Relaxed structures from a DFT study of the reaction Si2H6(g) → Si2H5* + H* (dissociative adsorption) at the two atoms of one dimer (bare Si and bare Si) on otherwise Br-covered Si(001)-2×1

They can include metastable forms and reference structures, such as a clean host or a free molecule. Learned potentials proposed many of the starting structures, and made any amorphous part.

A slab (Br14H38Si114), relaxed in r2SCAN+rVV10 with the first 64 atoms held:
166
Lattice="15.3748 0 0 0 15.3748 0 0 0 27.5" pbc="T T F"
H 1.922 0.789 6
H 5.766 0.789 6
H 9.609 0.789 6
H 13.453 0.789 6
H 1.922 3.055 6
H 5.766 3.055 6
H 9.609 3.055 6
H 13.453 3.055 6
H 1.922 4.633 6
H 5.766 4.633 6
H 9.609 4.633 6
H 13.453 4.633 6
H 1.922 6.899 6
H 5.766 6.899 6
H 9.609 6.899 6
H 13.453 6.899 6
H 1.922 8.476 6
H 5.766 8.476 6
H 9.609 8.476 6
H 13.453 8.476 6
H 1.922 10.742 6
H 5.766 10.742 6
H 9.609 10.742 6
H 13.453 10.742 6
H 1.922 12.32 6
H 5.766 12.32 6
H 9.609 12.32 6
H 13.453 12.32 6
H 1.922 14.586 6
H 5.766 14.586 6
H 9.609 14.586 6
H 13.453 14.586 6
Si 1.922 1.922 6.968
Si 5.766 1.922 6.968
Si 9.609 1.922 6.968
Si 13.453 1.922 6.968
Si 1.922 5.766 6.968
Si 5.766 5.766 6.968
Si 9.609 5.766 6.968
Si 13.453 5.766 6.968
Si 1.922 9.609 6.968
Si 5.766 9.609 6.968
Si 9.609 9.609 6.968
Si 13.453 9.609 6.968
Si 1.922 13.453 6.968
Si 5.766 13.453 6.968
Si 9.609 13.453 6.968
Si 13.453 13.453 6.968
Si 0 1.922 8.327
Si 3.844 1.922 8.327
Si 7.687 1.922 8.327
Si 11.531 1.922 8.327
Si 0 5.766 8.327
Si 3.844 5.766 8.327
Si 7.687 5.766 8.327
Si 11.531 5.766 8.327
Si 0 9.609 8.327
Si 3.844 9.609 8.327
Si 7.687 9.609 8.327
Si 11.531 9.609 8.327
Si 0 13.453 8.327
Si 3.844 13.453 8.327
Si 7.687 13.453 8.327
Si 11.531 13.453 8.327
Si 3.878 0 9.686
Si 7.663 0 9.685
Si 11.565 0 9.684
Si 15.347 0 9.682
Si 3.874 3.844 9.685
Si 7.655 3.842 9.682
Si 11.56 3.843 9.684
Si 15.336 3.845 9.688
Si 3.874 7.687 9.684
Si 7.661 7.687 9.681
Si 11.564 7.687 9.684
Si 15.34 7.687 9.681
Si 3.875 11.53 9.685
Si 7.655 11.533 9.682
Si 11.561 11.532 9.684
Si 15.336 11.529 9.688
Si 1.924 0 10.963
Si 9.615 0 10.968
Si 1.919 3.842 10.96
Si 9.606 3.84 10.959
Si 1.918 7.687 10.959
Si 9.609 7.687 10.961
Si 1.919 11.532 10.96
Si 9.606 11.535 10.959
Si 5.773 0 11.121
Si 13.459 0 11.118
Si 5.768 3.845 11.122
Si 13.444 3.854 11.13
Si 5.771 7.687 11.114
Si 13.456 7.687 11.122
Si 5.768 11.529 11.122
Si 13.444 11.521 11.13
Si 1.924 1.922 12.284
Si 9.62 1.923 12.288
Si 1.914 5.765 12.28
Si 9.636 5.762 12.278
Si 1.914 9.61 12.28
Si 9.638 9.612 12.277
Si 1.924 13.452 12.284
Si 9.62 13.451 12.287
Si 5.774 1.923 12.519
Si 13.458 1.922 12.514
Si 5.769 5.773 12.519
Si 13.42 5.777 12.534
Si 5.77 9.601 12.518
Si 13.421 9.597 12.534
Si 5.774 13.452 12.519
Si 13.458 13.453 12.513
Si 0.096 1.924 13.768
Si 3.756 1.92 13.763
Si 7.79 1.923 13.771
Si 11.451 1.928 13.771
Si 0.081 5.763 13.758
Si 3.746 5.769 13.758
Si 7.794 5.755 13.761
Si 11.41 5.876 13.803
Si 11.41 9.5 13.803
Si 0.081 9.612 13.758
Si 3.746 9.606 13.758
Si 7.795 9.62 13.759
Si 11.451 13.447 13.771
Si 0.096 13.45 13.768
Si 3.756 13.455 13.763
Si 7.79 13.452 13.77
Si 8.676 7.688 14.769
Si 10.869 3.888 14.94
Si 10.87 11.488 14.939
Si 0.715 0 14.974
Si 3.13 0 14.975
Si 8.413 0 14.977
Si 10.828 0 14.978
Si 0.722 3.848 14.976
Si 3.137 3.845 14.965
Si 8.457 3.843 14.96
Si 0.686 7.687 14.965
Si 3.106 7.687 14.964
Si 0.722 11.526 14.976
Si 3.138 11.53 14.965
Si 8.457 11.531 14.959
Si 10.998 7.688 15.312
H 7.76 7.694 16.279
Br 11.604 3.931 17.047
Br 15.221 7.686 17.029
Br 11.604 11.447 17.046
Br 3.854 0.001 17.077
Br 11.543 0.001 17.084
Br 15.353 -0.001 17.07
Br 0.032 3.842 17.089
Br 3.912 3.85 17.052
Br 7.768 3.873 17.085
Br 3.88 7.688 17.06
Br 0.033 11.53 17.089
Br 3.912 11.527 17.052
Br 7.768 11.493 17.084
Br 7.667 15.371 17.073
Si 7.574 7.688 17.846
H 6.763 6.47 18.054
H 6.756 8.898 18.064
H 10.411 6.461 18.559
H 10.409 8.923 18.554
Si 9.662 7.692 18.891
H 9.312 7.695 20.338

A slab (Br14H38Si114), relaxed in r2SCAN+rVV10 with the first 64 atoms held:
166
Lattice="15.3748 0 0 0 15.3748 0 0 0 27.5" pbc="T T F"
H 1.922 0.789 6
H 5.766 0.789 6
H 9.609 0.789 6
H 13.453 0.789 6
H 1.922 3.055 6
H 5.766 3.055 6
H 9.609 3.055 6
H 13.453 3.055 6
H 1.922 4.633 6
H 5.766 4.633 6
H 9.609 4.633 6
H 13.453 4.633 6
H 1.922 6.899 6
H 5.766 6.899 6
H 9.609 6.899 6
H 13.453 6.899 6
H 1.922 8.476 6
H 5.766 8.476 6
H 9.609 8.476 6
H 13.453 8.476 6
H 1.922 10.742 6
H 5.766 10.742 6
H 9.609 10.742 6
H 13.453 10.742 6
H 1.922 12.32 6
H 5.766 12.32 6
H 9.609 12.32 6
H 13.453 12.32 6
H 1.922 14.586 6
H 5.766 14.586 6
H 9.609 14.586 6
H 13.453 14.586 6
Si 1.922 1.922 6.968
Si 5.766 1.922 6.968
Si 9.609 1.922 6.968
Si 13.453 1.922 6.968
Si 1.922 5.766 6.968
Si 5.766 5.766 6.968
Si 9.609 5.766 6.968
Si 13.453 5.766 6.968
Si 1.922 9.609 6.968
Si 5.766 9.609 6.968
Si 9.609 9.609 6.968
Si 13.453 9.609 6.968
Si 1.922 13.453 6.968
Si 5.766 13.453 6.968
Si 9.609 13.453 6.968
Si 13.453 13.453 6.968
Si 0 1.922 8.327
Si 3.844 1.922 8.327
Si 7.687 1.922 8.327
Si 11.531 1.922 8.327
Si 0 5.766 8.327
Si 3.844 5.766 8.327
Si 7.687 5.766 8.327
Si 11.531 5.766 8.327
Si 0 9.609 8.327
Si 3.844 9.609 8.327
Si 7.687 9.609 8.327
Si 11.531 9.609 8.327
Si 0 13.453 8.327
Si 3.844 13.453 8.327
Si 7.687 13.453 8.327
Si 11.531 13.453 8.327
Si 3.876 -0.001 9.683
Si 7.662 0 9.686
Si 11.566 -0.001 9.681
Si 15.345 0.001 9.684
Si 3.875 3.846 9.687
Si 7.656 3.843 9.684
Si 11.558 3.844 9.688
Si 15.335 3.846 9.689
Si 3.873 7.686 9.683
Si 7.66 7.686 9.682
Si 11.564 7.684 9.684
Si 15.339 7.687 9.683
Si 3.875 11.53 9.684
Si 7.657 11.533 9.68
Si 11.567 11.532 9.68
Si 15.34 11.531 9.686
Si 9.612 11.533 10.949
Si 1.924 0.003 10.963
Si 1.918 3.846 10.961
Si 9.603 3.841 10.968
Si 1.919 7.69 10.959
Si 9.61 7.675 10.962
Si 1.921 11.534 10.961
Si 9.617 15.37 10.964
Si 5.768 -0.001 11.118
Si 13.454 0.003 11.119
Si 5.77 3.848 11.125
Si 13.443 3.856 11.133
Si 5.768 7.684 11.114
Si 13.453 7.687 11.123
Si 5.769 11.529 11.118
Si 13.45 11.524 11.126
Si 1.923 1.925 12.285
Si 9.623 1.915 12.285
Si 1.914 5.769 12.282
Si 9.627 5.76 12.3
Si 1.919 9.612 12.281
Si 9.651 9.609 12.26
Si 9.62 13.444 12.282
Si 1.924 13.456 12.284
Si 5.765 1.921 12.516
Si 13.448 1.926 12.518
Si 5.77 5.775 12.529
Si 13.415 5.778 12.54
Si 5.769 9.6 12.511
Si 13.43 9.603 12.527
Si 5.769 13.45 12.516
Si 13.456 13.454 12.512
Si 7.808 9.613 13.724
Si 0.091 1.922 13.762
Si 3.752 1.928 13.77
Si 7.787 1.907 13.751
Si 11.443 1.939 13.785
Si 0.079 5.772 13.758
Si 3.744 5.768 13.764
Si 7.786 5.765 13.794
Si 11.407 5.876 13.821
Si 11.422 9.51 13.789
Si 0.086 9.609 13.759
Si 3.751 9.612 13.76
Si 7.788 13.445 13.762
Si 11.448 13.449 13.768
Si 0.094 13.454 13.765
Si 3.754 13.457 13.765
Si 8.7 7.707 14.781
Si 8.444 11.513 14.938
Si 10.858 11.491 14.935
Si 0.715 0.002 14.974
Si 3.131 0.004 14.975
Si 10.826 0.002 14.976
Si 0.7 3.85 14.966
Si 3.115 3.85 14.976
Si 8.416 3.818 14.957
Si 10.833 3.893 14.969
Si 0.703 7.69 14.977
Si 3.126 7.694 14.968
Si 0.715 11.529 14.97
Si 3.13 11.535 14.969
Si 8.412 15.361 14.972
Si 11.028 7.713 15.311
H 7.87 7.966 16.302
Br 7.578 3.652 17.023
Br 3.964 7.717 17.042
Br 15.264 7.689 17.05
Br 7.665 11.348 17.033
Br 11.577 11.468 17.048
Br 3.866 0.02 17.073
Br 11.548 0.008 17.08
Br 15.363 0 17.074
Br 15.326 3.84 17.059
Br 3.809 3.874 17.091
Br 11.497 3.949 17.102
Br 0.003 11.533 17.076
Br 3.858 11.551 17.072
Br 7.68 15.255 17.071
H 9.138 6.203 17.392
Si 8.137 7.247 17.684
H 6.798 6.669 17.945
H 10.019 9.576 18.797
Si 8.869 8.789 19.281
H 7.742 9.644 19.714
H 9.279 7.91 20.409

A slab (Br14H38Si114), relaxed in r2SCAN+rVV10 with the first 64 atoms held:
166
Lattice="15.3748 0 0 0 15.3748 0 0 0 27.5" pbc="T T F"
H 1.922 0.789 6
H 5.766 0.789 6
H 9.609 0.789 6
H 13.453 0.789 6
H 1.922 3.055 6
H 5.766 3.055 6
H 9.609 3.055 6
H 13.453 3.055 6
H 1.922 4.633 6
H 5.766 4.633 6
H 9.609 4.633 6
H 13.453 4.633 6
H 1.922 6.899 6
H 5.766 6.899 6
H 9.609 6.899 6
H 13.453 6.899 6
H 1.922 8.476 6
H 5.766 8.476 6
H 9.609 8.476 6
H 13.453 8.476 6
H 1.922 10.742 6
H 5.766 10.742 6
H 9.609 10.742 6
H 13.453 10.742 6
H 1.922 12.32 6
H 5.766 12.32 6
H 9.609 12.32 6
H 13.453 12.32 6
H 1.922 14.586 6
H 5.766 14.586 6
H 9.609 14.586 6
H 13.453 14.586 6
Si 1.922 1.922 6.968
Si 5.766 1.922 6.968
Si 9.609 1.922 6.968
Si 13.453 1.922 6.968
Si 1.922 5.766 6.968
Si 5.766 5.766 6.968
Si 9.609 5.766 6.968
Si 13.453 5.766 6.968
Si 1.922 9.609 6.968
Si 5.766 9.609 6.968
Si 9.609 9.609 6.968
Si 13.453 9.609 6.968
Si 1.922 13.453 6.968
Si 5.766 13.453 6.968
Si 9.609 13.453 6.968
Si 13.453 13.453 6.968
Si 0 1.922 8.327
Si 3.844 1.922 8.327
Si 7.687 1.922 8.327
Si 11.531 1.922 8.327
Si 0 5.766 8.327
Si 3.844 5.766 8.327
Si 7.687 5.766 8.327
Si 11.531 5.766 8.327
Si 0 9.609 8.327
Si 3.844 9.609 8.327
Si 7.687 9.609 8.327
Si 11.531 9.609 8.327
Si 0 13.453 8.327
Si 3.844 13.453 8.327
Si 7.687 13.453 8.327
Si 11.531 13.453 8.327
Si 3.873 -0.001 9.684
Si 7.652 0.001 9.682
Si 11.555 0 9.686
Si 15.342 0 9.684
Si 3.879 3.844 9.686
Si 7.65 3.841 9.675
Si 11.562 3.842 9.68
Si 15.345 3.844 9.682
Si 3.879 7.687 9.682
Si 7.657 7.692 9.685
Si 11.56 7.689 9.681
Si 15.346 7.689 9.684
Si 3.883 11.528 9.689
Si 7.664 11.531 9.688
Si 11.564 11.532 9.686
Si 15.342 11.529 9.688
Si 9.602 3.84 10.943
Si 9.599 0.007 10.967
Si 1.922 3.839 10.961
Si 1.925 7.684 10.959
Si 9.613 7.703 10.963
Si 1.924 11.527 10.962
Si 9.617 11.536 10.972
Si 1.92 15.37 10.963
Si 5.763 -0.001 11.12
Si 13.449 0 11.118
Si 5.771 3.849 11.125
Si 13.453 3.844 11.117
Si 5.765 7.688 11.122
Si 13.451 7.693 11.115
Si 5.778 11.521 11.13
Si 13.449 11.524 11.13
Si 9.563 5.763 12.248
Si 1.919 1.917 12.284
Si 9.593 1.934 12.284
Si 1.925 5.761 12.281
Si 1.93 9.603 12.283
Si 9.602 9.619 12.307
Si 1.92 13.448 12.285
Si 9.594 13.462 12.288
Si 5.765 1.922 12.514
Si 13.45 1.924 12.515
Si 5.797 5.771 12.523
Si 13.456 5.775 12.507
Si 5.806 9.599 12.534
Si 13.446 9.597 12.537
Si 5.765 13.451 12.517
Si 13.448 13.453 12.518
Si 3.766 5.759 13.748
Si 11.409 5.756 13.7
Si 0.089 1.916 13.766
Si 3.75 1.92 13.763
Si 7.769 1.932 13.779
Si 11.43 1.932 13.756
Si 0.097 5.763 13.767
Si 7.803 5.872 13.792
Si 7.813 9.495 13.813
Si 0.101 9.598 13.768
Si 3.769 9.612 13.754
Si 11.435 9.612 13.819
Si 0.089 13.449 13.765
Si 3.749 13.449 13.767
Si 7.77 13.443 13.783
Si 11.428 13.465 13.761
Si 10.517 7.653 14.768
Si 8.364 3.893 14.942
Si 10.776 3.864 14.928
Si 8.393 0.001 14.981
Si 10.809 0.02 14.972
Si 0.717 3.837 14.971
Si 3.133 3.845 14.969
Si 0.753 7.678 14.972
Si 3.17 7.684 14.959
Si 0.712 11.523 14.968
Si 3.128 11.524 14.976
Si 8.36 11.482 14.956
Si 10.774 11.564 14.977
Si 0.715 15.368 14.976
Si 3.13 15.373 14.973
Si 8.194 7.67 15.321
H 11.387 7.257 16.247
Br 11.547 4.032 17.025
Br 4.025 7.686 17.015
H 12.706 9.076 17.042
Br 3.868 0.002 17.07
Br 7.684 -0.001 17.089
Br 11.558 0.156 17.062
Br 3.855 3.842 17.072
Br 15.355 3.812 17.073
Br 7.682 3.957 17.066
Br 0.05 7.622 17.097
Br 7.653 11.413 17.073
Br 3.83 11.529 17.085
Br 15.315 11.488 17.058
Br 11.473 11.816 17.087
Br 15.366 15.343 17.078
Si 11.619 8.186 17.492
H 10.333 8.897 17.657
H 13.306 5.91 18.965
Si 12.156 6.781 19.288
H 10.964 5.995 19.675
H 12.519 7.719 20.382
